Relaxed structures: CuPd(110) on LaScO3(100) (orthorhombic perovskite structure)

The metal film is strained to fit the substrate, and the learned potential PET-MAD placed it. DFT then relaxed the substrate's upper half and the film's two nearest planes, with the rest of the film rigid.

The substrate's slab alone (8 La, 24 O and 8 Sc atoms), relaxed in r2SCAN+rVV10:
40
Lattice="0 5.6646 0 -8.0714 0 0 0 0 30.0137" pbc="T T F"
O -7.952 0.891 5.5
O -4.155 0.891 5.501
O -6.054 3.338 6.114
La -2.018 0.109 6.211
Sc -7.97 2.668 6.434
Sc -4.138 2.668 6.433
O -2.018 2.457 6.499
La -6.055 5.635 6.536
O -3.653 4.466 7.526
O -0.382 4.466 7.526
O -7.659 1.718 8.153
O -4.447 1.719 8.154
La -2.019 2.933 8.971
O -6.054 5.099 9.076
Sc -8.049 5.636 9.234
Sc -4.059 5.636 9.233
O -2.018 0.529 9.326
La -6.054 2.774 9.602
O -3.618 3.99 10.446
O -0.418 3.99 10.446
O -7.654 1.158 10.974
O -4.453 1.158 10.974
La -2.019 5.606 11.819
O -6.054 3.361 12.096
Sc -4.013 2.803 12.186
Sc -0.024 2.803 12.186
O -2.019 2.267 12.344
La -6.053 0.102 12.449
O -0.414 4.549 13.267
O -3.626 4.551 13.266
O -7.69 1.632 13.892
O -4.419 1.633 13.892
La -2.018 2.802 14.883
O -6.054 5.29 14.921
Sc -3.935 5.5 14.986
Sc -0.102 5.5 14.986
La -6.054 2.941 15.206
O -2.018 0.505 15.306
O -3.917 3.723 15.918
O -0.119 3.723 15.919

The strained film alone (16 Cu and 16 Pd atoms), relaxed in r2SCAN+rVV10:
32
Lattice="0 5.6646 0 -8.0714 0 0 0 0 30.0137" pbc="T T F"
Cu -4.308 0.608 18.032
Cu -0.273 0.608 18.032
Cu -4.308 3.44 18.032
Cu -0.273 3.44 18.032
Pd -6.326 2.024 18.07
Pd -2.291 2.024 18.07
Pd -6.326 4.856 18.07
Pd -2.291 4.856 18.07
Cu -6.325 0.608 20.213
Cu -2.29 0.608 20.213
Pd -4.308 2.024 20.209
Pd -0.272 2.024 20.209
Cu -6.325 3.44 20.213
Cu -2.29 3.44 20.213
Pd -4.308 4.856 20.209
Pd -0.272 4.856 20.209
Cu -4.307 0.608 22.391
Cu -0.271 0.608 22.391
Pd -6.325 2.025 22.391
Pd -2.289 2.025 22.391
Cu -4.307 3.441 22.391
Cu -0.271 3.441 22.391
Pd -6.325 4.857 22.391
Pd -2.289 4.857 22.391
Cu -6.325 0.608 24.488
Cu -2.289 0.608 24.488
Pd -4.307 2.025 24.488
Pd -0.271 2.025 24.488
Cu -6.325 3.441 24.488
Cu -2.289 3.441 24.488
Pd -4.307 4.857 24.488
Pd -0.271 4.857 24.488
